Relaxed structures from a DFT study of Ge on W's site at the 1/2⟨111⟩ 71° mixed dislocation in W (Im-3m)

They can include metastable forms and reference structures, such as a clean host or a free molecule. Learned potentials proposed many of the starting structures, and made any amorphous part.

The defect in the dipole's cell (GeW608), relaxed in PBEsol with the first 411 atoms held:
609
Lattice="37.532 0 -0.4553 1.2473 31.2353 0.4388 0 0 8.1959" pbc="T T T"
W 36.922 8.81 -0.157
W 25.342 1.913 -0.13
W 33.29 2.059 -0.055
W 29.279 4.149 -0.1
W 21.42 4.219 -0.142
W 37.208 4.397 -0.07
W 25.363 6.362 -0.116
W 33.159 6.452 -0.11
W 17.566 6.561 -0.118
W 29.231 8.595 -0.12
W 21.526 8.669 -0.101
W 17.797 11.057 -0.054
W 37.399 0.061 0.01
W 13.908 8.953 -0.039
W 6.756 9.249 0.12
W 10.371 11.446 0.058
W 6.653 13.708 0.131
W 2.994 11.273 0.212
W 22.564 31.059 0.244
W 3.523 6.744 0.343
W 30.574 30.956 0.372
W 3.838 2.419 0.469
W 34.691 28.949 0.456
W 7.911 0.322 0.568
W 7.907 4.784 0.565
W 15.943 0.062 0.672
W 20.04 2.066 0.737
W 11.978 2.424 0.666
W 35.546 11.012 0.735
W 27.98 1.911 0.811
W 24.043 4.155 0.781
W 31.907 4.207 0.823
W 16.131 4.413 0.751
W 27.957 6.356 0.797
W 20.171 6.474 0.792
W 35.771 6.537 0.798
W 12.288 6.76 0.789
W 24.091 8.611 0.802
W 31.803 8.641 0.783
W 16.423 8.842 0.838
W 20.313 10.959 0.836
W 35.968 2.169 0.872
W 12.826 11.303 0.92
W 16.62 13.393 0.892
W 16.709 17.959 0.935
W 9.076 9.259 1.008
W 9.16 13.718 0.997
W 12.926 15.843 0.955
W 9.161 18.182 1.005
W 5.337 20.39 1.029
W 12.977 20.359 0.983
W 1.452 22.523 1.033
W 16.852 22.491 0.982
W 9.16 22.655 1.008
W 13.052 24.835 1.013
W 5.264 24.85 1.003
W 1.271 26.945 0.972
W 17.036 26.93 1.043
W 9.16 27.111 1.008
W 5.193 29.272 0.968
W 13.122 29.267 1.047
W 5.451 11.428 1.072
W 1.678 13.475 1.123
W 5.385 15.907 1.051
W 1.591 18.018 1.079
W 21.138 28.942 1.104
W 1.912 8.925 1.174
W 25.244 30.956 1.188
W 2.36 4.516 1.311
W 6.277 6.861 1.318
W 33.258 31.059 1.315
W 2.561 0.18 1.399
W 6.558 2.53 1.437
W 37.383 29.07 1.386
W 10.575 0.283 1.526
W 14.682 2.297 1.61
W 10.719 4.663 1.593
W 22.698 1.971 1.667
W 30.627 1.967 1.747
W 26.66 4.128 1.707
W 18.784 4.309 1.671
W 34.549 4.293 1.742
W 22.768 6.404 1.702
W 30.556 6.389 1.712
W 14.949 6.658 1.708
W 26.66 8.584 1.707
W 18.968 8.748 1.732
W 34.368 8.715 1.682
W 11.452 9.096 1.848
W 15.3 11.17 1.795
W 15.421 15.735 1.838
W 7.911 11.514 1.931
W 11.654 13.638 1.864
W 7.902 15.95 1.929
W 11.69 18.141 1.892
W 15.507 20.279 1.878
W 7.886 20.421 1.924
W 4.017 22.598 1.932
W 11.729 22.629 1.912
W 15.649 24.765 1.923
W 7.863 24.883 1.917
W 3.912 27.032 1.891
W 11.777 27.084 1.933
W 7.839 29.327 1.903
W 4.376 9.074 2.019
W 4.16 13.613 1.998
W 4.102 18.114 1.963
W 15.78 29.173 1.978
W 19.877 31.177 2.043
W 0.517 11.131 2.072
W 27.909 30.916 2.146
W 0.861 6.637 2.158
W 35.952 31.177 2.249
W 5.245 0.282 2.342
W 1.129 2.289 2.257
W 5.096 4.655 2.27
W 9.261 2.533 2.429
W 13.256 0.18 2.469
W 17.369 2.176 2.541
W 9.531 6.867 2.54
W 25.342 1.913 2.602
W 29.279 4.149 2.632
W 21.42 4.219 2.59
W 13.451 4.529 2.555
W 25.363 6.362 2.616
W 33.159 6.452 2.622
W 17.566 6.561 2.614
W 29.231 8.595 2.612
W 21.526 8.669 2.631
W 36.922 8.81 2.575
W 37.399 0.061 2.742
W 33.29 2.059 2.677
W 37.208 4.397 2.662
W 13.908 8.953 2.693
W 17.797 11.057 2.678
W 14.137 13.515 2.74
W 10.371 11.446 2.79
W 10.42 15.925 2.807
W 14.206 18.062 2.78
W 6.628 18.173 2.849
W 10.435 20.409 2.82
W 6.588 22.644 2.835
W 14.294 22.57 2.815
W 2.66 24.786 2.824
W 10.456 24.877 2.831
W 6.541 27.09 2.815
W 2.529 29.18 2.769
W 10.478 29.326 2.844
W 6.756 9.249 2.852
W 2.994 11.273 2.944
W 6.653 13.708 2.863
W 2.88 15.809 2.904
W 2.798 20.323 2.869
W 14.401 27.02 2.856
W 18.451 29.062 2.905
W 22.564 31.059 2.976
W 3.523 6.744 3.075
W 30.574 30.956 3.104
W 3.838 2.419 3.201
W 34.69 28.949 3.188
W 7.911 0.322 3.3
W 7.907 4.784 3.297
W 15.943 0.062 3.404
W 11.978 2.424 3.398
W 27.98 1.911 3.543
W 20.04 2.066 3.469
W 24.043 4.155 3.513
W 16.131 4.413 3.483
W 27.957 6.356 3.529
W 20.171 6.474 3.524
W 35.771 6.537 3.53
W 12.288 6.76 3.521
W 24.091 8.611 3.534
W 31.803 8.641 3.515
W 35.546 11.012 3.467
W 35.968 2.169 3.604
W 31.907 4.207 3.555
W 16.423 8.842 3.57
W 20.313 10.959 3.568
W 16.62 13.393 3.624
W 9.076 9.259 3.741
W 12.826 11.303 3.652
W 9.16 13.718 3.729
W 12.926 15.843 3.687
W 16.709 17.959 3.667
W 9.161 18.182 3.737
W 12.977 20.359 3.715
W 16.852 22.491 3.714
W 9.16 22.655 3.74
W 13.052 24.835 3.745
W 5.264 24.85 3.735
W 1.271 26.945 3.704
W 9.16 27.111 3.74
W 5.193 29.272 3.7
W 5.451 11.428 3.804
W 5.385 15.907 3.783
W 1.591 18.018 3.811
W 5.337 20.39 3.761
W 1.452 22.523 3.765
W 17.036 26.93 3.775
W 21.138 28.942 3.835
W 13.122 29.267 3.779
W 1.912 8.925 3.906
W 1.678 13.475 3.855
W 25.244 30.956 3.92
W 2.36 4.516 4.043
W 6.277 6.861 4.05
W 33.258 31.059 4.047
W 2.561 0.18 4.131
W 37.383 29.07 4.118
W 6.558 2.53 4.169
W 10.576 0.283 4.258
W 14.682 2.297 4.342
W 10.719 4.663 4.325
W 22.698 1.971 4.399
W 26.66 4.128 4.439
W 18.784 4.309 4.403
W 22.768 6.404 4.434
W 30.556 6.389 4.444
W 14.949 6.658 4.44
W 26.66 8.584 4.439
W 34.368 8.715 4.414
W 30.627 1.967 4.479
W 34.549 4.293 4.474
W 18.968 8.748 4.464
W 15.3 11.17 4.526
W 11.452 9.096 4.58
W 11.655 13.638 4.596
W 15.421 15.735 4.57
W 11.69 18.141 4.624
W 15.507 20.279 4.61
W 11.729 22.629 4.644
W 7.863 24.883 4.649
W 3.912 27.032 4.623
W 7.839 29.327 4.635
W 7.911 11.514 4.663
W 4.16 13.613 4.73
W 7.902 15.95 4.661
W 4.102 18.114 4.695
W 7.886 20.421 4.656
W 4.017 22.598 4.664
W 15.649 24.765 4.655
W 11.777 27.084 4.665
W 15.78 29.173 4.71
W 4.376 9.074 4.751
W 0.517 11.131 4.804
W 19.877 31.177 4.775
W 0.861 6.637 4.89
W 27.908 30.916 4.878
W 1.129 2.289 4.989
W 5.096 4.655 5.002
W 35.952 31.177 4.981
W 5.245 0.282 5.074
W 13.256 0.18 5.201
W 9.261 2.533 5.161
W 25.342 1.913 5.334
W 17.369 2.176 5.273
W 21.42 4.219 5.322
W 13.451 4.529 5.287
W 25.363 6.362 5.348
W 17.566 6.561 5.346
W 9.53 6.866 5.272
W 29.231 8.595 5.344
W 36.922 8.81 5.307
W 33.29 2.059 5.409
W 29.279 4.149 5.364
W 37.207 4.397 5.394
W 33.159 6.452 5.354
W 21.526 8.669 5.363
W 13.908 8.953 5.425
W 17.797 11.057 5.41
W 37.399 0.061 5.474
W 10.371 11.446 5.522
W 14.137 13.515 5.472
W 10.42 15.925 5.539
W 14.206 18.062 5.511
W 14.294 22.57 5.547
W 6.541 27.09 5.547
W 2.529 29.18 5.501
W 6.756 9.249 5.584
W 6.653 13.708 5.595
W 2.88 15.809 5.636
W 6.628 18.173 5.581
W 2.798 20.323 5.601
W 10.435 20.409 5.552
W 6.588 22.644 5.567
W 2.66 24.786 5.556
W 10.456 24.877 5.563
W 14.401 27.02 5.588
W 18.451 29.062 5.637
W 10.478 29.326 5.576
W 2.994 11.273 5.676
W 22.564 31.059 5.708
W 3.523 6.744 5.807
W 30.574 30.956 5.836
W 3.838 2.419 5.933
W 34.69 28.949 5.92
W 7.911 0.322 6.032
W 7.907 4.784 6.029
W 15.943 0.062 6.136
W 11.978 2.424 6.13
W 20.04 2.066 6.201
W 24.043 4.155 6.245
W 16.131 4.413 6.215
W 31.803 8.641 6.246
W 35.546 11.012 6.199
W 27.98 1.911 6.275
W 35.968 2.169 6.336
W 31.907 4.207 6.287
W 27.957 6.356 6.261
W 20.171 6.474 6.256
W 35.771 6.537 6.262
W 12.288 6.76 6.253
W 24.091 8.611 6.266
W 16.423 8.842 6.302
W 20.313 10.959 6.3
W 12.826 11.303 6.384
W 16.62 13.393 6.356
W 12.926 15.843 6.419
W 16.709 17.959 6.399
W 12.977 20.359 6.447
W 16.852 22.491 6.446
W 1.271 26.945 6.436
W 5.193 29.272 6.432
W 9.076 9.26 6.472
W 5.451 11.428 6.536
W 9.16 13.718 6.46
W 5.385 15.907 6.515
W 1.591 18.018 6.543
W 9.161 18.182 6.469
W 5.337 20.39 6.493
W 1.452 22.523 6.497
W 9.16 22.655 6.472
W 13.052 24.835 6.477
W 5.264 24.85 6.467
W 17.036 26.93 6.507
W 9.16 27.111 6.472
W 13.122 29.267 6.511
W 1.912 8.925 6.638
W 1.678 13.475 6.587
W 21.138 28.942 6.567
W 25.244 30.956 6.652
W 2.36 4.516 6.775
W 6.277 6.861 6.782
W 33.258 31.059 6.779
W 2.561 0.18 6.863
W 6.558 2.53 6.901
W 37.383 29.07 6.85
W 10.575 0.283 6.99
W 22.698 1.971 7.132
W 14.682 2.297 7.074
W 18.784 4.309 7.135
W 10.719 4.663 7.057
W 34.368 8.715 7.146
W 30.627 1.967 7.211
W 26.66 4.128 7.171
W 34.549 4.293 7.206
W 22.768 6.404 7.166
W 30.556 6.389 7.176
W 14.949 6.658 7.172
W 26.66 8.584 7.171
W 18.968 8.748 7.196
W 11.452 9.096 7.312
W 15.3 11.17 7.259
W 11.654 13.638 7.328
W 15.421 15.735 7.302
W 15.507 20.279 7.342
W 7.911 11.514 7.395
W 7.902 15.95 7.393
W 4.102 18.114 7.427
W 11.69 18.141 7.356
W 7.886 20.421 7.388
W 4.017 22.598 7.396
W 11.729 22.629 7.376
W 15.649 24.765 7.387
W 7.863 24.883 7.381
W 3.912 27.032 7.355
W 11.777 27.084 7.397
W 15.78 29.173 7.442
W 7.839 29.327 7.367
W 4.376 9.074 7.483
W 0.517 11.131 7.536
W 4.16 13.613 7.462
W 19.877 31.177 7.507
W 0.861 6.637 7.622
W 27.909 30.916 7.61
W 1.129 2.289 7.721
W 5.096 4.655 7.734
W 35.952 31.177 7.713
W 5.245 0.282 7.806
W 13.256 0.18 7.933
W 9.261 2.532 7.893
W 17.369 2.176 8.005
W 13.451 4.529 8.019
W 9.531 6.866 8.004
W 14.137 13.515 8.204
W 14.206 18.062 8.244
W 2.529 29.18 8.234
W 10.42 15.925 8.271
W 6.628 18.173 8.313
W 2.798 20.323 8.333
W 10.435 20.409 8.284
W 6.588 22.644 8.299
W 14.294 22.57 8.279
W 2.66 24.786 8.288
W 10.456 24.877 8.295
W 14.401 27.02 8.32
W 6.541 27.09 8.279
W 10.478 29.326 8.308
W 2.88 15.809 8.368
W 18.451 29.062 8.369
W 33.022 10.915 -0.154
W 36.725 13.342 -0.214
W 25.385 10.831 -0.106
W 29.192 13.068 -0.135
W 21.614 13.178 -0.065
W 26.283 24.366 0.17
W 22.369 26.71 0.158
W 26.56 28.704 0.285
W 30.722 26.582 0.446
W 35.299 20.107 0.645
W 34.959 24.601 0.557
W 31.717 13.127 0.749
W 35.431 15.555 0.689
W 31.657 17.629 0.718
W 31.438 22.163 0.697
W 27.934 10.819 0.79
W 24.131 13.101 0.824
W 27.919 15.288 0.785
W 24.17 17.603 0.848
Ge 27.91 19.716 0.784
W 20.401 15.505 0.875
W 20.526 20.07 0.916
W 24.377 22.142 0.863
W 20.871 24.58 1.004
W 25.102 26.574 1.118
W 29.261 28.706 1.278
W 29.546 24.372 1.398
W 33.46 26.722 1.404
W 37.806 20.227 1.524
W 33.904 22.311 1.542
W 37.581 24.701 1.461
W 34.229 13.222 1.635
W 37.92 15.685 1.57
W 34.138 17.765 1.592
W 30.375 19.807 1.648
W 30.483 10.849 1.684
W 22.843 10.88 1.73
W 26.659 13.059 1.709
W 30.436 15.33 1.666
W 26.659 17.507 1.724
W 26.746 21.982 1.705
W 19.112 13.28 1.779
W 22.897 15.398 1.758
W 19.203 17.847 1.821
W 22.999 19.937 1.794
W 19.4 22.396 1.875
W 23.531 24.478 1.921
W 19.689 26.826 1.962
W 23.842 28.815 2.047
W 27.913 26.449 2.149
W 31.981 28.82 2.246
W 36.145 26.841 2.33
W 36.429 22.428 2.417
W 32.296 24.494 2.373
W 36.726 13.342 2.518
W 32.939 15.432 2.542
W 36.627 17.898 2.473
W 32.82 19.967 2.504
W 25.385 10.83 2.626
W 33.022 10.917 2.577
W 29.192 13.067 2.597
W 25.402 15.316 2.639
W 29.161 17.545 2.577
W 25.47 19.791 2.643
W 29.059 21.973 2.592
W 21.614 13.178 2.666
W 17.911 15.62 2.722
W 21.687 17.725 2.704
W 18.025 20.183 2.767
W 21.916 22.286 2.751
W 18.255 24.678 2.831
W 26.279 24.368 2.899
W 22.37 26.71 2.89
W 26.56 28.704 3.017
W 30.723 26.582 3.178
W 34.958 24.601 3.289
W 35.431 15.555 3.422
W 35.303 20.108 3.377
W 31.438 22.171 3.432
W 27.934 10.82 3.522
W 31.717 13.126 3.482
W 27.92 15.286 3.519
W 31.66 17.625 3.452
W 27.91 19.722 3.538
W 24.13 13.098 3.555
W 20.402 15.505 3.608
W 24.167 17.602 3.583
W 20.524 20.07 3.649
W 24.373 22.145 3.595
W 20.873 24.58 3.737
W 25.1 26.577 3.852
W 29.26 28.707 4.01
W 29.551 24.366 4.125
W 33.46 26.722 4.135
W 37.581 24.701 4.193
W 37.92 15.685 4.301
W 34.139 17.767 4.323
W 37.803 20.226 4.256
W 33.904 22.312 4.273
W 30.482 10.848 4.416
W 26.657 13.06 4.44
W 34.23 13.222 4.366
W 30.431 15.34 4.391
W 26.66 17.518 4.447
W 30.371 19.814 4.371
W 26.749 21.983 4.431
W 22.843 10.881 4.462
W 19.112 13.28 4.51
W 22.898 15.397 4.489
W 23.007 19.937 4.52
W 19.201 17.846 4.552
W 19.398 22.397 4.606
W 23.534 24.479 4.652
W 19.689 26.826 4.694
W 23.842 28.814 4.779
W 27.912 26.445 4.881
W 31.981 28.819 4.978
W 32.295 24.495 5.107
W 36.144 26.841 5.062
W 36.627 17.897 5.206
W 32.814 19.966 5.24
W 36.43 22.428 5.15
W 33.022 10.917 5.309
W 29.193 13.068 5.33
W 36.725 13.342 5.251
W 32.936 15.431 5.275
W 29.168 17.527 5.317
W 29.062 21.993 5.332
W 25.386 10.83 5.359
W 21.613 13.178 5.399
W 25.405 15.322 5.375
W 21.687 17.728 5.437
W 25.45 19.797 5.391
W 17.911 15.62 5.455
W 18.027 20.182 5.5
W 21.917 22.284 5.484
W 26.28 24.36 5.639
W 18.255 24.678 5.563
W 22.368 26.71 5.622
W 26.56 28.705 5.749
W 30.725 26.585 5.908
W 34.957 24.602 6.02
W 35.3 20.108 6.109
W 31.718 13.124 6.213
W 27.917 15.286 6.247
W 35.43 15.555 6.153
W 31.66 17.628 6.18
W 27.911 19.721 6.224
W 31.442 22.166 6.162
W 27.934 10.82 6.254
W 24.131 13.1 6.286
W 20.401 15.506 6.339
W 24.167 17.599 6.31
W 24.377 22.151 6.326
W 20.522 20.07 6.38
W 20.872 24.58 6.468
W 25.102 26.575 6.582
W 29.261 28.706 6.742
W 29.551 24.375 6.865
W 37.581 24.701 6.925
W 33.459 26.723 6.868
W 37.92 15.685 7.034
W 37.805 20.227 6.989
W 33.906 22.313 7.005
W 30.483 10.849 7.149
W 34.229 13.221 7.099
W 30.434 15.333 7.127
W 34.139 17.764 7.056
W 30.35 19.809 7.118
W 22.844 10.881 7.195
W 26.659 13.058 7.173
W 19.111 13.28 7.243
W 22.896 15.398 7.222
W 26.667 17.535 7.186
W 26.753 21.963 7.171
W 19.201 17.847 7.285
W 23.001 19.938 7.256
W 19.399 22.397 7.339
W 23.532 24.479 7.387
W 19.688 26.826 7.426
W 23.842 28.815 7.512
W 27.91 26.449 7.613
W 31.981 28.82 7.711
W 32.298 24.493 7.838
W 36.144 26.841 7.794
W 36.625 17.898 7.937
W 36.429 22.428 7.881
W 32.937 15.432 8.006
W 29.168 17.516 8.04
W 32.823 19.966 7.966
W 25.401 15.312 8.101
W 25.446 19.79 8.113
W 29.066 21.993 8.058
W 17.911 15.62 8.187
W 21.688 17.727 8.168
W 18.024 20.183 8.232
W 21.918 22.284 8.214
W 18.255 24.678 8.295
